Relaxed crystal structures

CaAg2Cd9 (I41/amd), relaxed in r2SCAN:
{"group": "I4_1/amd", "origin": 2, "cell": {"a": 11.783, "c": 7.569}, "sites": [["Ca", "4a", 0, 0.75, 0.125], ["Ag", "8d", 0, 0, 0.5], ["Cd", "4b", 0, 0.25, 0.375], ["Cd", "32i", 0.1206, 0.048, 0.1775]]}

SrAg9Al2 (I41/amd), relaxed in r2SCAN:
{"group": "I4_1/amd", "origin": 2, "cell": {"a": 11.251, "c": 7.245}, "sites": [["Sr", "4a", 0, 0.75, 0.125], ["Ag", "4b", 0, 0.25, 0.375], ["Ag", "32i", 0.122, 0.0461, 0.187], ["Al", "8d", 0, 0, 0.5]]}

KAg9Zn2 (I41/amd), relaxed in r2SCAN:
{"group": "I4_1/amd", "origin": 2, "cell": {"a": 11.303, "c": 7.183}, "sites": [["K", "4a", 0, 0.75, 0.125], ["Ag", "4b", 0, 0.25, 0.375], ["Ag", "32i", 0.1224, 0.0469, 0.187], ["Zn", "8d", 0, 0, 0.5]]}

KAg9Al2 (I41/amd), relaxed in r2SCAN:
{"group": "I4_1/amd", "origin": 2, "cell": {"a": 11.298, "c": 7.246}, "sites": [["K", "4a", 0, 0.75, 0.125], ["Ag", "4b", 0, 0.25, 0.375], ["Ag", "32i", 0.1223, 0.0461, 0.1881], ["Al", "8d", 0, 0, 0.5]]}

CaCu2Zn9 (I41/amd), relaxed in HSEsol:
{"group": "I4_1/amd", "origin": 2, "cell": {"a": 10.412, "c": 6.687}, "sites": [["Ca", "4a", 0, 0.75, 0.125], ["Cu", "8d", 0, 0, 0.5], ["Zn", "4b", 0, 0.25, 0.375], ["Zn", "32i", 0.1218, 0.0447, 0.1851]]}
